Relaxed structures from a DFT study of these cases:
- the reaction Al* + TMEDA(g) → Al(TMEDA)* (TMEDA = tetramethylethylenediamine) at a top Al atom (originally bonded to 3 F and 3 O) on fluorinated α-Al2O3(0001), with 10.2 F per nm²
- the reaction Al(TMEDA)* + 3 F* → Al vacancy + AlF3(TMEDA)(g) (TMEDA = tetramethylethylenediamine) at a top Al atom (originally bonded to 3 F and 3 O) on fluorinated α-Al2O3(0001), with 10.2 F per nm²
- the reaction Al* + 3 F* → Al vacancy + AlF3(g) at a top Al atom (originally bonded to 3 F and 3 O) on fluorinated α-Al2O3(0001), with 10.2 F per nm²
- the reaction Al* + 3 F* + TMEDA(g) → Al vacancy + AlF3(TMEDA)(g) (TMEDA = tetramethylethylenediamine) at a top Al atom (originally bonded to 3 F and 3 O) on fluorinated α-Al2O3(0001), with 10.2 F per nm²
- a top Al atom (originally bonded to 3 F and 3 O) carrying 1 TMEDA (TMEDA = tetramethylethylenediamine) on fluorinated α-Al2O3(0001), with 10.2 F per nm²

They can include metastable forms and reference structures, such as a clean host or a free molecule. Learned potentials proposed many of the starting structures, and made any amorphous part.

A slab (Al56C6F28H16N2O70), relaxed in r2SCAN+rVV10 with the first 42 atoms held:
178
Lattice="12.5758 0 0 -6.2879 10.891 0 0 0 30" pbc="T T F"
F 8.126 1.446 6.001
F 3.639 3.002 6.001
F -0.848 4.56 6
F 7.23 6.113 6.001
F 2.74 7.672 6
F -1.755 9.225 6
F 6.331 10.783 6
Al 0.031 0.167 7.603
Al 8.114 1.724 7.604
Al 3.624 3.28 7.603
Al -0.867 4.836 7.604
Al 7.217 6.391 7.604
Al 2.726 7.947 7.604
Al -1.766 9.503 7.603
F 8.436 0.029 8.319
F 3.944 1.584 8.319
F -0.547 3.14 8.318
F 7.538 4.697 8.318
F 3.046 6.253 8.318
F -1.445 7.808 8.318
F 6.639 9.364 8.318
O 11.106 0.622 8.385
O 1.325 1.072 8.357
O 6.614 2.178 8.385
O 9.409 2.628 8.357
O 2.123 3.734 8.385
O 4.918 4.184 8.357
O -2.368 5.29 8.385
O 0.427 5.74 8.357
O 5.716 6.846 8.385
O -4.065 7.295 8.357
O 1.225 8.402 8.385
O 4.02 8.852 8.357
O -3.267 9.957 8.384
O -0.472 10.407 8.357
Al 5.508 1.033 9.221
Al 1.017 2.589 9.221
Al 9.102 4.145 9.221
Al 4.61 5.701 9.221
Al 0.118 7.257 9.221
Al -4.372 8.813 9.221
Al 3.712 10.369 9.221
Al 2.664 0.471 9.544
Al 10.745 2.024 9.546
Al 6.254 3.58 9.545
Al 1.765 5.137 9.54
Al -2.728 6.693 9.543
Al 5.358 8.25 9.541
Al 0.866 9.807 9.542
O 4.289 0.107 10.467
O 6.814 0.523 10.488
O 9.607 0.9 10.474
O -0.202 1.664 10.471
O 2.321 2.084 10.488
O 5.119 2.454 10.466
O 7.881 3.221 10.471
O 10.406 3.635 10.487
O 0.627 4.01 10.466
O 3.388 4.781 10.46
O 5.917 5.197 10.482
O 8.711 5.566 10.469
O -1.101 6.331 10.464
O 1.423 6.748 10.485
O 4.221 7.126 10.464
O 6.985 7.891 10.468
O -3.069 8.308 10.487
O -0.27 8.678 10.463
O 2.495 9.447 10.466
O 5.019 9.863 10.489
O -4.761 10.236 10.469
Al 0.017 0.011 11.297
Al 8.092 1.566 11.309
Al 3.61 3.126 11.299
Al -0.885 4.673 11.288
Al 7.2 6.232 11.293
Al 2.709 7.791 11.289
Al -1.777 9.345 11.291
Al 5.373 1.03 11.833
Al 0.892 2.583 11.823
Al 8.955 4.136 11.827
Al 4.48 5.701 11.81
Al -0.012 7.252 11.814
Al -4.5 8.813 11.819
Al 3.575 10.369 11.822
O 11.153 0.514 12.635
O 3.86 1.696 12.64
O 6.667 2.059 12.63
O 2.172 3.623 12.636
O 4.689 4.061 12.624
O -2.326 5.177 12.628
O 0.203 5.594 12.644
O 2.972 6.364 12.645
O 5.763 6.744 12.623
O 8.289 7.15 12.648
O -1.533 7.915 12.629
O 1.283 8.291 12.612
O 3.802 8.712 12.65
O -3.219 9.854 12.64
O 8.353 0.134 12.668
O 1.108 0.931 12.664
O 9.183 2.484 12.659
O -0.625 3.248 12.653
O 7.446 4.798 12.665
O 6.565 9.478 12.654
O -0.694 10.261 12.651
Al 2.762 0.58 13.601
Al 10.804 2.125 13.573
Al 6.278 3.657 13.616
Al 1.839 5.233 13.566
Al -2.655 6.793 13.563
Al 5.426 8.354 13.57
Al 0.929 9.892 13.586
Al 12.468 0.012 13.889
Al 7.926 1.547 13.913
Al 3.512 3.113 13.901
Al -1.011 4.675 13.879
Al 7.066 6.225 13.878
Al 2.578 7.779 13.876
Al -1.913 9.342 13.884
O 2.381 1.981 14.749
F 5.068 2.664 14.701
O 10.464 3.534 14.738
O 5.965 5.112 14.748
O 1.476 6.636 14.719
O -3.014 8.192 14.729
F -0.309 8.717 14.7
O 5.07 9.759 14.74
O 6.864 0.389 14.784
F 9.528 1.013 14.816
O -0.428 1.522 14.771
O 7.665 3.076 14.776
F 0.547 4.126 14.809
O 3.164 4.638 14.761
F 8.633 5.683 14.821
O -1.325 6.185 14.753
F 4.144 7.244 14.808
O 6.763 7.746 14.751
O 2.279 9.283 14.764
F -4.84 10.347 14.828
O -2.204 10.851 14.791
Al 0.87 2.442 15.489
Al 8.961 3.999 15.485
Al 4.451 5.559 15.492
Al -0.022 7.077 15.514
Al -4.517 8.649 15.489
Al 3.56 10.211 15.496
Al 5.449 0.366 15.868
H 5.942 3.498 16.753
F -0.716 9.877 16.812
H 7.648 1.942 17.074
F 0.888 2.706 17.106
H 4.233 3.133 17.132
F 8.887 4.178 17.113
F 4.437 5.801 17.113
F 0.01 7.127 17.143
F -4.563 8.866 17.111
F 3.508 10.489 17.11
C 5.268 2.995 17.439
H 3.184 0.087 17.532
N 5.601 1.548 17.479
C 7.055 1.433 17.828
H 7.337 0.383 17.887
H 2.912 1.737 18.132
C 3.357 0.773 18.388
H 5.397 3.423 18.434
C 4.848 0.923 18.63
H -5.457 10.702 18.702
H 7.23 1.917 18.791
H -0.983 10.845 18.805
H -3.493 9.104 19.19
H 1.001 1.483 19.287
C 1.26 0.446 19.495
H 5.013 1.56 19.503
N 2.706 0.31 19.599
C -3.217 9.835 19.963
H -2.147 9.755 20.153
H 0.807 0.155 20.443
H -3.732 9.575 20.888

A slab (Al56C6F28H16N2O70), relaxed in r2SCAN+rVV10 with the first 42 atoms held:
178
Lattice="12.5758 0 0 -6.2879 10.891 0 0 0 30" pbc="T T F"
F 8.126 1.446 6.001
F 3.639 3.002 6.001
F -0.848 4.56 6
F 7.23 6.113 6.001
F 2.74 7.672 6
F -1.755 9.225 6
F 6.331 10.783 6
Al 0.031 0.167 7.603
Al 8.114 1.724 7.604
Al 3.624 3.28 7.603
Al -0.867 4.836 7.604
Al 7.217 6.391 7.604
Al 2.726 7.947 7.604
Al -1.766 9.503 7.603
F 8.436 0.029 8.319
F 3.944 1.584 8.319
F -0.547 3.14 8.318
F 7.538 4.697 8.318
F 3.046 6.253 8.318
F -1.445 7.808 8.318
F 6.639 9.364 8.318
O 11.106 0.622 8.385
O 1.325 1.072 8.357
O 6.614 2.178 8.385
O 9.409 2.628 8.357
O 2.123 3.734 8.385
O 4.918 4.184 8.357
O -2.368 5.29 8.385
O 0.427 5.74 8.357
O 5.716 6.846 8.385
O -4.065 7.295 8.357
O 1.225 8.402 8.385
O 4.02 8.852 8.357
O -3.267 9.957 8.384
O -0.472 10.407 8.357
Al 5.508 1.033 9.221
Al 1.017 2.589 9.221
Al 9.102 4.145 9.221
Al 4.61 5.701 9.221
Al 0.118 7.257 9.221
Al -4.372 8.813 9.221
Al 3.712 10.369 9.221
Al 2.66 0.469 9.543
Al 10.75 2.027 9.539
Al 6.254 3.584 9.543
Al 1.767 5.14 9.545
Al -2.73 6.691 9.546
Al 5.357 8.248 9.545
Al 0.867 9.804 9.539
O 4.288 0.106 10.47
O 6.81 0.525 10.488
O 9.611 0.905 10.464
O -0.201 1.667 10.468
O 2.323 2.081 10.489
O 5.118 2.452 10.467
O 7.881 3.222 10.467
O 10.408 3.638 10.488
O 0.629 4.012 10.468
O 3.392 4.775 10.468
O 5.917 5.189 10.491
O 8.709 5.566 10.474
O -1.1 6.331 10.471
O 1.423 6.752 10.487
O 4.223 7.122 10.464
O 6.984 7.89 10.472
O -3.068 8.302 10.487
O -0.271 8.68 10.467
O 2.487 9.452 10.455
O 5.02 9.868 10.479
O -4.762 10.234 10.472
Al 0.013 0.007 11.295
Al 8.098 1.568 11.284
Al 3.61 3.124 11.294
Al -0.88 4.677 11.295
Al 7.194 6.234 11.317
Al 2.716 7.797 11.298
Al -1.784 9.337 11.286
Al 5.375 1.029 11.814
Al 0.887 2.588 11.818
Al 8.966 4.146 11.82
Al 4.479 5.699 11.837
Al -0.003 7.245 11.821
Al -4.523 8.802 11.83
Al 3.582 10.372 11.807
O 8.355 0.144 12.64
O 11.152 0.524 12.625
O 1.102 0.929 12.648
O 6.661 2.066 12.627
O 9.188 2.488 12.647
O 2.17 3.623 12.635
O -2.32 5.179 12.632
O 2.962 6.364 12.632
O 5.776 6.73 12.628
O 1.273 8.29 12.63
O 3.788 8.742 12.61
O -3.223 9.843 12.632
O 3.864 1.683 12.652
O -0.623 3.251 12.654
O 4.696 4.028 12.652
O 7.463 4.803 12.668
O 0.211 5.592 12.661
O 8.289 7.151 12.661
O -1.522 7.912 12.65
O 6.545 9.47 12.667
O -0.697 10.264 12.659
Al 2.721 0.563 13.564
Al 10.815 2.128 13.574
Al 6.324 3.685 13.582
Al 1.872 5.246 13.6
Al -2.67 6.786 13.571
Al 5.379 8.334 13.628
Al 0.946 9.892 13.554
Al 12.454 0.007 13.884
Al 7.977 1.557 13.866
Al 3.471 3.12 13.888
Al -1.005 4.672 13.886
Al 7.018 6.22 13.932
Al 2.615 7.78 13.9
Al -1.912 9.325 13.875
F 4.176 7.385 14.647
O 6.878 0.409 14.735
O 2.381 1.959 14.738
O 10.454 3.534 14.736
O 1.478 6.647 14.734
O -3.007 8.19 14.739
F 9.535 1.015 14.794
O -0.418 1.53 14.758
F 5.057 2.489 14.782
O 7.66 3.05 14.766
F 0.54 4.117 14.841
O 3.179 4.618 14.78
O 5.956 5.049 14.769
F 8.627 5.669 14.839
O -1.327 6.18 14.767
O 6.777 7.755 14.783
F -0.351 8.782 14.81
O 2.256 9.307 14.755
O 5.068 9.796 14.763
F -4.834 10.354 14.803
O -2.232 10.828 14.781
Al 5.365 0.848 15.456
Al 0.879 2.428 15.502
Al 8.944 3.978 15.496
Al -0.023 7.085 15.49
Al -4.508 8.664 15.498
Al 3.55 10.202 15.507
Al 4.525 5.136 15.867
F 4.694 3.809 16.897
F 4.358 6.425 16.894
H 7.432 1.451 17.126
F 0.904 2.603 17.129
F 8.889 4.119 17.128
F -0.065 7.342 17.109
F -4.401 9.001 17.1
F 3.373 10.544 17.104
H -1.284 9.568 17.236
H 0.467 9.938 17.28
N 5.465 0.741 17.358
H 3.394 0.381 17.575
H 3.869 2.099 17.731
H 6.259 2.665 17.655
C -0.515 10.204 17.672
C 6.599 1.643 17.809
C 4.135 1.074 17.976
H -0.53 10.061 18.751
H 4.217 0.951 19.054
C 7.135 1.421 19.21
H 7.55 0.415 19.3
H 7.995 2.113 19.303
H 5.274 3.342 19.439
N 6.16 1.616 20.272
C 5.735 3.007 20.368
H 6.578 3.681 20.595
H 4.995 3.101 21.162
H 6.982 0.112 21.477
C 6.711 1.167 21.541
H 7.608 1.739 21.835
H 5.961 1.284 22.324

A slab (Al56C6F28H16N2O70), relaxed in r2SCAN+rVV10 with the first 42 atoms held:
178
Lattice="12.5758 0 0 -6.2879 10.891 0 0 0 30" pbc="T T F"
F 8.126 1.446 6.001
F 3.639 3.002 6.001
F -0.848 4.56 6
F 7.23 6.113 6.001
F 2.74 7.672 6
F -1.755 9.225 6
F 6.331 10.783 6
Al 0.031 0.167 7.603
Al 8.114 1.724 7.604
Al 3.624 3.28 7.603
Al -0.867 4.836 7.604
Al 7.217 6.391 7.604
Al 2.726 7.947 7.604
Al -1.766 9.503 7.603
F 8.436 0.029 8.319
F 3.944 1.584 8.319
F -0.547 3.14 8.318
F 7.538 4.697 8.318
F 3.046 6.253 8.318
F -1.445 7.808 8.318
F 6.639 9.364 8.318
O 11.106 0.622 8.385
O 1.325 1.072 8.357
O 6.614 2.178 8.385
O 9.409 2.628 8.357
O 2.123 3.734 8.385
O 4.918 4.184 8.357
O -2.368 5.29 8.385
O 0.427 5.74 8.357
O 5.716 6.846 8.385
O -4.065 7.295 8.357
O 1.225 8.402 8.385
O 4.02 8.852 8.357
O -3.267 9.957 8.384
O -0.472 10.407 8.357
Al 5.508 1.033 9.221
Al 1.017 2.589 9.221
Al 9.102 4.145 9.221
Al 4.61 5.701 9.221
Al 0.118 7.257 9.221
Al -4.372 8.813 9.221
Al 3.712 10.369 9.221
Al 2.665 0.471 9.544
Al 10.745 2.024 9.545
Al 6.254 3.58 9.545
Al 1.765 5.137 9.54
Al -2.728 6.693 9.543
Al 5.359 8.251 9.541
Al 0.866 9.807 9.541
O 4.289 0.108 10.468
O 6.814 0.523 10.489
O 9.608 0.9 10.474
O -0.202 1.664 10.471
O 2.321 2.083 10.488
O 5.119 2.454 10.467
O 7.881 3.221 10.471
O 10.405 3.635 10.487
O 0.628 4.011 10.467
O 3.388 4.781 10.46
O 5.917 5.197 10.482
O 8.711 5.567 10.469
O -1.102 6.331 10.465
O 1.423 6.748 10.485
O 4.221 7.126 10.465
O 6.985 7.891 10.468
O -3.069 8.307 10.488
O -0.269 8.678 10.464
O 2.494 9.447 10.467
O 5.019 9.863 10.489
O -4.76 10.237 10.47
Al 0.018 0.011 11.296
Al 8.092 1.566 11.309
Al 3.61 3.126 11.299
Al -0.885 4.673 11.288
Al 7.2 6.232 11.293
Al 2.709 7.791 11.289
Al -1.777 9.345 11.291
Al 5.374 1.03 11.833
Al 0.892 2.583 11.823
Al 8.955 4.136 11.827
Al 4.48 5.701 11.81
Al -0.012 7.253 11.814
Al -4.5 8.813 11.819
Al 3.575 10.369 11.822
O 11.153 0.514 12.635
O 3.86 1.696 12.64
O 6.667 2.06 12.63
O 2.172 3.623 12.636
O 4.689 4.061 12.624
O -2.326 5.177 12.628
O 0.203 5.595 12.644
O 2.973 6.364 12.645
O 5.763 6.744 12.624
O 8.29 7.15 12.648
O -1.533 7.915 12.63
O 1.283 8.292 12.613
O 3.802 8.712 12.65
O -3.219 9.854 12.64
O 8.353 0.134 12.668
O 1.108 0.931 12.664
O 9.183 2.484 12.659
O -0.625 3.248 12.653
O 7.446 4.798 12.666
O 6.566 9.479 12.654
O -0.694 10.262 12.652
Al 2.761 0.58 13.602
Al 10.804 2.126 13.573
Al 6.278 3.658 13.616
Al 1.839 5.233 13.565
Al -2.654 6.793 13.563
Al 5.427 8.355 13.569
Al 0.929 9.892 13.586
Al 12.468 0.012 13.888
Al 7.926 1.547 13.914
Al 3.512 3.113 13.9
Al -1.011 4.675 13.878
Al 7.067 6.225 13.877
Al 2.579 7.78 13.877
Al -1.912 9.342 13.884
O 2.381 1.982 14.75
F 5.068 2.664 14.701
O 10.465 3.535 14.739
O 5.964 5.113 14.748
O 1.477 6.637 14.72
O -3.013 8.192 14.729
F -0.309 8.717 14.701
O 5.071 9.76 14.74
O 6.864 0.39 14.785
F 9.528 1.014 14.816
O -0.428 1.522 14.771
O 7.665 3.077 14.777
F 0.547 4.128 14.807
O 3.164 4.638 14.761
F 8.634 5.684 14.821
O -1.325 6.186 14.753
F 4.143 7.245 14.809
O 6.763 7.746 14.751
O 2.28 9.284 14.765
F -4.839 10.347 14.827
O -2.204 10.851 14.792
Al 0.869 2.443 15.488
Al 8.961 3.999 15.485
Al 4.451 5.559 15.492
Al -0.022 7.078 15.514
Al -4.516 8.648 15.489
Al 3.562 10.211 15.497
Al 5.448 0.367 15.868
H 5.933 3.499 16.76
F -0.713 9.879 16.813
H 7.636 1.949 17.092
F 0.882 2.714 17.104
H 4.22 3.131 17.123
F 8.883 4.175 17.113
F 4.438 5.798 17.113
F 0.014 7.132 17.142
F -4.559 8.861 17.111
F 3.514 10.495 17.11
C 5.252 2.995 17.439
H 3.173 0.081 17.517
N 5.588 1.548 17.481
C 7.039 1.436 17.841
H 7.323 0.387 17.899
H 2.896 1.735 18.103
C 3.337 0.773 18.371
H 5.372 3.423 18.435
C 4.826 0.921 18.626
H -5.468 10.677 18.648
H 7.206 1.918 18.806
H -1.007 10.843 18.803
H 0.958 1.467 19.216
H -3.47 9.111 19.19
C 1.224 0.436 19.442
H 4.984 1.557 19.502
N 2.67 0.318 19.576
C -3.242 9.855 19.966
H -2.18 9.799 20.204
H 0.754 0.151 20.384
H -3.791 9.592 20.871

A slab (Al56C6F28H16N2O70), relaxed in r2SCAN+rVV10 with the first 42 atoms held:
178
Lattice="12.5758 0 0 -6.2879 10.891 0 0 0 30" pbc="T T F"
F 8.126 1.446 6.001
F 3.639 3.002 6.001
F -0.848 4.56 6
F 7.23 6.113 6.001
F 2.74 7.672 6
F -1.755 9.225 6
F 6.331 10.783 6
Al 0.031 0.167 7.603
Al 8.114 1.724 7.604
Al 3.624 3.28 7.603
Al -0.867 4.836 7.604
Al 7.217 6.391 7.604
Al 2.726 7.947 7.604
Al -1.766 9.503 7.603
F 8.436 0.029 8.319
F 3.944 1.584 8.319
F -0.547 3.14 8.318
F 7.538 4.697 8.318
F 3.046 6.253 8.318
F -1.445 7.808 8.318
F 6.639 9.364 8.318
O 11.106 0.622 8.385
O 1.325 1.072 8.357
O 6.614 2.178 8.385
O 9.409 2.628 8.357
O 2.123 3.734 8.385
O 4.918 4.184 8.357
O -2.368 5.29 8.385
O 0.427 5.74 8.357
O 5.716 6.846 8.385
O -4.065 7.295 8.357
O 1.225 8.402 8.385
O 4.02 8.852 8.357
O -3.267 9.957 8.384
O -0.472 10.407 8.357
Al 5.508 1.033 9.221
Al 1.017 2.589 9.221
Al 9.102 4.145 9.221
Al 4.61 5.701 9.221
Al 0.118 7.257 9.221
Al -4.372 8.813 9.221
Al 3.712 10.369 9.221
Al 2.662 0.469 9.541
Al 10.748 2.026 9.54
Al 6.256 3.584 9.542
Al 1.768 5.14 9.543
Al -2.73 6.691 9.544
Al 5.357 8.247 9.544
Al 0.868 9.805 9.539
O 4.29 0.106 10.469
O 6.81 0.527 10.493
O 9.607 0.905 10.469
O -0.201 1.667 10.466
O 2.323 2.082 10.487
O 5.121 2.453 10.466
O 7.882 3.221 10.47
O 10.407 3.638 10.488
O 0.629 4.012 10.466
O 3.392 4.775 10.467
O 5.917 5.19 10.489
O 8.709 5.566 10.472
O -1.099 6.332 10.47
O 1.423 6.754 10.488
O 4.222 7.122 10.465
O 6.984 7.889 10.469
O -3.068 8.302 10.485
O -0.27 8.68 10.467
O 2.486 9.454 10.458
O 5.019 9.868 10.478
O -4.762 10.234 10.469
Al 0.012 0.006 11.29
Al 8.097 1.57 11.297
Al 3.613 3.123 11.289
Al -0.88 4.679 11.292
Al 7.195 6.236 11.315
Al 2.715 7.799 11.3
Al -1.782 9.336 11.283
Al 5.38 1.028 11.815
Al 0.889 2.589 11.814
Al 8.968 4.145 11.818
Al 4.478 5.699 11.834
Al 0 7.246 11.823
Al -4.522 8.803 11.827
Al 3.577 10.374 11.811
O 11.152 0.524 12.623
O 1.103 0.929 12.644
O 3.863 1.685 12.641
O 6.665 2.062 12.639
O -0.62 3.252 12.65
O 2.17 3.625 12.632
O 4.698 4.029 12.648
O -2.318 5.18 12.628
O 2.964 6.364 12.635
O 5.774 6.73 12.626
O -1.522 7.915 12.648
O 1.273 8.291 12.635
O 3.786 8.742 12.611
O -3.221 9.844 12.628
O 8.351 0.145 12.661
O 9.188 2.487 12.654
O 7.461 4.802 12.665
O 0.213 5.593 12.661
O 8.288 7.154 12.655
O 6.547 9.47 12.661
O -0.69 10.267 12.663
Al 2.725 0.564 13.555
Al 10.818 2.128 13.568
Al 6.325 3.682 13.58
Al 1.876 5.246 13.602
Al -2.673 6.787 13.567
Al 5.378 8.332 13.622
Al 0.939 9.893 13.574
Al 12.458 0.007 13.875
Al 7.975 1.554 13.894
Al 3.472 3.118 13.878
Al -1.001 4.676 13.879
Al 7.013 6.216 13.927
Al 2.615 7.781 13.903
Al -1.908 9.331 13.87
O 2.381 1.958 14.729
O 10.463 3.533 14.728
O 1.479 6.644 14.737
F 4.175 7.393 14.656
O -3.004 8.197 14.736
O 5.077 9.793 14.747
O 6.864 0.418 14.781
F 9.533 1.005 14.821
O -0.417 1.528 14.752
F 5.062 2.486 14.761
O 7.671 3.061 14.775
F 0.543 4.117 14.841
O 3.181 4.609 14.78
O 5.959 5.042 14.769
F 8.634 5.685 14.806
O -1.327 6.182 14.762
O 6.776 7.75 14.778
F -0.348 8.783 14.808
O 2.254 9.308 14.761
F -4.831 10.353 14.802
O -2.223 10.84 14.766
Al 5.346 0.869 15.501
Al 0.878 2.43 15.489
Al 8.961 4.002 15.48
Al -0.023 7.085 15.488
Al -4.512 8.658 15.488
Al 3.565 10.186 15.503
Al 4.532 5.09 15.875
F 4.693 3.726 16.865
F 4.363 6.372 16.905
H 3.02 0.289 17.089
F 0.911 2.586 17.121
F 8.976 4.287 17.094
F -0.076 7.357 17.105
F -4.398 8.996 17.091
H -1.633 9.511 17.069
F 3.489 10.433 17.121
N 5.09 0.671 17.414
H 7.647 2.117 17.373
H 0.093 9.855 17.368
H 3.419 1.973 17.559
C -0.927 10.106 17.646
C 3.639 0.921 17.718
H 7.749 0.473 18.03
C 7.375 1.478 18.239
H 5.475 2.497 18.344
C 5.868 1.488 18.412
H 9.897 2.435 18.618
H -1.074 9.881 18.703
H 3.46 0.658 18.762
H 7.837 4.023 19.099
H 9.716 0.757 19.176
H 5.625 1.073 19.395
C 9.452 1.79 19.393
N 8.004 1.92 19.47
C 7.612 3.268 19.866
H 6.547 3.307 20.098
H 9.883 2.07 20.355
H 8.152 3.529 20.777

A slab (Al56C6F28H16N2O70), relaxed in r2SCAN+rVV10 with the first 42 atoms held:
178
Lattice="12.5758 0 0 -6.2879 10.891 0 0 0 30" pbc="T T F"
F 8.126 1.446 6.001
F 3.639 3.002 6.001
F -0.848 4.56 6
F 7.23 6.113 6.001
F 2.74 7.672 6
F -1.755 9.225 6
F 6.331 10.783 6
Al 0.031 0.167 7.603
Al 8.114 1.724 7.604
Al 3.624 3.28 7.603
Al -0.867 4.836 7.604
Al 7.217 6.391 7.604
Al 2.726 7.947 7.604
Al -1.766 9.503 7.603
F 8.436 0.029 8.319
F 3.944 1.584 8.319
F -0.547 3.14 8.318
F 7.538 4.697 8.318
F 3.046 6.253 8.318
F -1.445 7.808 8.318
F 6.639 9.364 8.318
O 11.106 0.622 8.385
O 1.325 1.072 8.357
O 6.614 2.178 8.385
O 9.409 2.628 8.357
O 2.123 3.734 8.385
O 4.918 4.184 8.357
O -2.368 5.29 8.385
O 0.427 5.74 8.357
O 5.716 6.846 8.385
O -4.065 7.295 8.357
O 1.225 8.402 8.385
O 4.02 8.852 8.357
O -3.267 9.957 8.384
O -0.472 10.407 8.357
Al 5.508 1.033 9.221
Al 1.017 2.589 9.221
Al 9.102 4.145 9.221
Al 4.61 5.701 9.221
Al 0.118 7.257 9.221
Al -4.372 8.813 9.221
Al 3.712 10.369 9.221
Al 2.667 0.475 9.542
Al 10.745 2.026 9.546
Al 1.766 5.133 9.54
Al -2.731 6.692 9.539
Al 5.365 8.252 9.537
Al 0.866 9.809 9.541
Al 6.253 3.579 9.554
O 6.986 7.892 10.45
O 4.3 0.115 10.465
O 6.822 0.52 10.505
O 9.608 0.904 10.484
O -0.213 1.671 10.466
O 2.325 2.087 10.481
O 5.125 2.452 10.487
O 7.883 3.215 10.484
O 10.402 3.632 10.492
O 0.622 4.014 10.471
O 3.389 4.777 10.463
O 5.918 5.196 10.478
O 8.712 5.563 10.464
O -1.098 6.332 10.463
O 1.423 6.745 10.48
O 4.223 7.129 10.462
O -3.06 8.303 10.474
O -0.271 8.684 10.469
O 2.495 9.448 10.471
O 5.012 9.874 10.492
O -4.754 10.242 10.458
Al 0.028 0.021 11.306
Al 8.092 1.569 11.323
Al 3.602 3.116 11.32
Al -0.897 4.674 11.297
Al 7.203 6.235 11.29
Al 2.712 7.785 11.269
Al -1.79 9.352 11.278
Al 0.881 2.602 11.815
Al 8.958 4.149 11.84
Al 4.49 5.681 11.808
Al -0.023 7.235 11.802
Al -4.491 8.822 11.806
Al 3.611 10.377 11.807
Al 5.365 1.049 11.86
O 1.078 0.973 12.623
O 2.177 3.614 12.635
O 4.698 4.047 12.628
O -2.305 5.195 12.61
O 2.973 6.351 12.637
O 5.766 6.736 12.606
O 8.293 7.169 12.613
O 1.275 8.27 12.594
O 6.557 9.484 12.582
O -3.179 9.853 12.592
O 8.401 0.126 12.701
O 11.139 0.514 12.694
O 3.848 1.664 12.684
O 6.697 2.035 12.683
O 9.202 2.488 12.692
O -0.627 3.255 12.676
O 7.441 4.794 12.656
O 0.211 5.592 12.651
O -1.509 7.916 12.652
O 3.797 8.71 12.665
O -0.68 10.277 12.685
Al 5.483 8.347 13.515
Al 0.933 9.865 13.482
Al 2.625 0.536 13.645
Al 10.818 2.146 13.632
Al 1.845 5.202 13.562
Al -2.682 6.808 13.589
Al 6.294 3.661 13.663
Al 2.581 7.723 13.849
Al 12.554 0.003 13.933
Al 8.041 1.604 13.946
Al 3.548 3.091 13.921
Al -1.018 4.699 13.884
Al 7.09 6.239 13.878
Al -1.91 9.338 13.858
F 8.7 5.726 14.648
F 6.935 0.366 14.696
O 1.467 6.621 14.719
O 6.781 7.765 14.713
O -3.001 8.235 14.736
O 2.183 9.221 14.734
O 5.115 9.71 14.708
O -4.783 10.431 14.731
F -2.221 10.827 14.73
O -0.452 1.531 14.819
O 2.409 2.007 14.773
F 5.09 2.734 14.75
O 7.683 3.106 14.827
O 10.449 3.605 14.765
F 0.553 4.118 14.836
O 3.169 4.641 14.754
O 5.983 5.141 14.75
O -1.308 6.212 14.775
F 4.109 7.232 14.842
F -0.349 8.837 14.806
O 9.428 1.005 15.132
Al 3.546 10.161 15.143
Al -4.548 8.817 15.417
Al 0.894 2.424 15.476
Al 4.466 5.542 15.494
Al -0.017 7.137 15.465
Al 8.947 4.066 15.621
H 6.278 1.671 16.628
H 0.606 10.227 16.797
F 8.513 5.026 16.93
F 3.516 10.265 16.912
Al 9.433 1.152 16.969
F 9.406 2.847 16.981
F 0.797 2.629 17.121
F 4.41 5.73 17.129
F 0.063 7.461 17.083
F -4.62 8.9 17.077
C 6.653 1.876 17.627
H 7.048 2.89 17.667
C 0.851 10.412 17.839
H -0.078 0.721 17.969
N 7.729 0.89 17.964
H 1.55 9.652 18.175
H 5.84 1.766 18.348
H 5.256 10.158 18.348
H -0.061 10.362 18.436
H -0.904 2.896 18.465
C 11.777 0.282 18.655
N 10.544 1.127 18.672
C 10.946 2.479 19.159
H 10.089 3.143 19.218
C 8.172 1.126 19.376
H 3.249 10.341 19.442
H 8.189 2.205 19.535
C 9.548 0.527 19.614
H 12.211 0.268 19.657
H 7.437 0.694 20.061
H -1.169 2.371 20.144
H 9.869 0.702 20.645
